Relaxed structures: Co(0001) on SiO2(0001) (quartz structure)

The metal film is strained to fit the substrate, and the learned potential PET-MAD placed it. DFT then relaxed the substrate's upper half and the film's two nearest planes, with the rest of the film rigid.

The substrate's slab alone (54 O and 27 Si atoms), relaxed in r2SCAN+rVV10:
81
Lattice="0 -8.4399 0 7.3092 -4.2199 0 0 0 33.8933" pbc="T T F"
O 2.231 -8.72 5.5
O 7.104 -8.72 5.5
O 4.667 -4.5 5.5
O 4.283 -10.373 5.584
O 1.847 -6.153 5.584
O 6.72 -6.153 5.584
O 7.093 -11.983 5.731
O 4.657 -7.763 5.731
O 2.22 -3.543 5.731
Si 3.693 -8.987 6.124
Si 1.257 -4.767 6.124
Si 6.13 -4.767 6.124
Si 1.318 -7.563 6.151
Si 6.191 -7.563 6.151
Si 3.755 -3.343 6.151
O 3.549 -9.103 7.739
O 1.113 -4.883 7.739
O 5.986 -4.883 7.739
O 1.45 -7.615 7.778
O 6.323 -7.615 7.778
O 3.887 -3.395 7.778
Si 2.37 -8.571 8.711
Si 7.243 -8.571 8.711
Si 4.807 -4.351 8.711
O 6.28 -9.734 9.27
O 3.844 -5.514 9.27
O 1.407 -1.294 9.27
O 3.076 -7.883 9.984
O 0.639 -3.663 9.984
O 5.512 -3.663 9.984
Si 6.171 -10.738 10.525
Si 3.735 -6.518 10.525
Si 1.298 -2.298 10.525
O 0.341 -6.737 11.128
O 5.214 -6.737 11.128
O 2.777 -2.517 11.128
O 5.222 -10.173 11.707
O 2.785 -5.953 11.707
O 0.349 -1.733 11.707
Si 3.742 -10.399 12.306
Si 1.306 -6.179 12.306
Si 6.178 -6.179 12.306
O 3.25 -8.99 12.927
O 0.814 -4.77 12.927
O 5.687 -4.77 12.927
O 1.312 -7.303 13.473
O 6.185 -7.303 13.473
O 3.749 -3.083 13.473
Si 2.252 -8.458 14.089
Si 7.125 -8.458 14.089
Si 4.689 -4.238 14.089
O 6.277 -9.72 14.622
O 3.841 -5.5 14.622
O 1.405 -1.28 14.622
O 3.042 -7.852 15.357
O 0.606 -3.632 15.357
O 5.479 -3.632 15.357
Si 6.019 -10.657 15.905
Si 3.583 -6.437 15.905
Si 1.146 -2.217 15.905
O 7.306 -10.978 16.838
O 4.869 -6.758 16.838
O 2.433 -2.538 16.838
O 4.975 -9.888 16.873
O 2.539 -5.668 16.873
O 0.103 -1.448 16.873
Si 4.996 -9.71 18.486
Si 0.106 -6.838 18.464
Si 4.979 -6.838 18.464
Si 2.56 -5.49 18.487
Si 2.542 -2.618 18.464
Si 0.123 -1.271 18.487
O 0.7 -8.266 18.89
O 5.572 -8.266 18.89
O 3.136 -4.046 18.89
O 3.499 -9.893 19.025
O 1.063 -5.673 19.025
O 5.936 -5.673 19.025
O 5.956 -10.845 19.113
O 3.519 -6.625 19.113
O 1.083 -2.405 19.113

The strained film alone (52 Co atoms), relaxed in r2SCAN+rVV10:
52
Lattice="0 -8.4399 0 7.3092 -4.2199 0 0 0 33.8933" pbc="T T F"
Co 5.158 -9.829 21.32
Co 2.909 -9.18 21.32
Co 0.66 -8.53 21.32
Co 6.844 -8.206 21.32
Co 4.596 -7.557 21.32
Co 2.347 -6.907 21.32
Co 0.097 -6.258 21.32
Co 6.282 -5.934 21.32
Co 4.033 -5.284 21.32
Co 1.784 -4.635 21.32
Co 5.72 -3.661 21.32
Co 3.471 -3.012 21.32
Co 1.222 -2.363 21.32
Co 6.095 -10.804 23.31
Co 3.846 -10.155 23.31
Co 5.533 -8.532 23.31
Co 3.284 -7.882 23.31
Co 1.035 -7.233 23.31
Co 7.22 -6.909 23.31
Co 4.971 -6.259 23.31
Co 2.722 -5.61 23.31
Co 0.473 -4.961 23.31
Co 6.658 -4.636 23.31
Co 4.409 -3.987 23.31
Co 2.16 -3.338 23.31
Co 1.597 -1.065 23.31
Co 5.151 -9.832 25.415
Co 2.902 -9.182 25.415
Co 0.653 -8.533 25.415
Co 6.838 -8.209 25.415
Co 4.589 -7.559 25.415
Co 2.34 -6.91 25.415
Co 0.091 -6.261 25.415
Co 6.276 -5.936 25.415
Co 4.027 -5.287 25.415
Co 1.778 -4.638 25.415
Co 5.713 -3.664 25.415
Co 3.464 -3.015 25.415
Co 1.215 -2.366 25.415
Co 6.088 -10.806 27.419
Co 3.839 -10.156 27.419
Co 5.526 -8.533 27.419
Co 3.277 -7.884 27.419
Co 1.028 -7.235 27.419
Co 7.213 -6.91 27.419
Co 4.964 -6.261 27.419
Co 2.715 -5.612 27.419
Co 0.466 -4.963 27.419
Co 6.65 -4.638 27.419
Co 4.401 -3.989 27.419
Co 2.152 -3.339 27.419
Co 1.59 -1.067 27.419
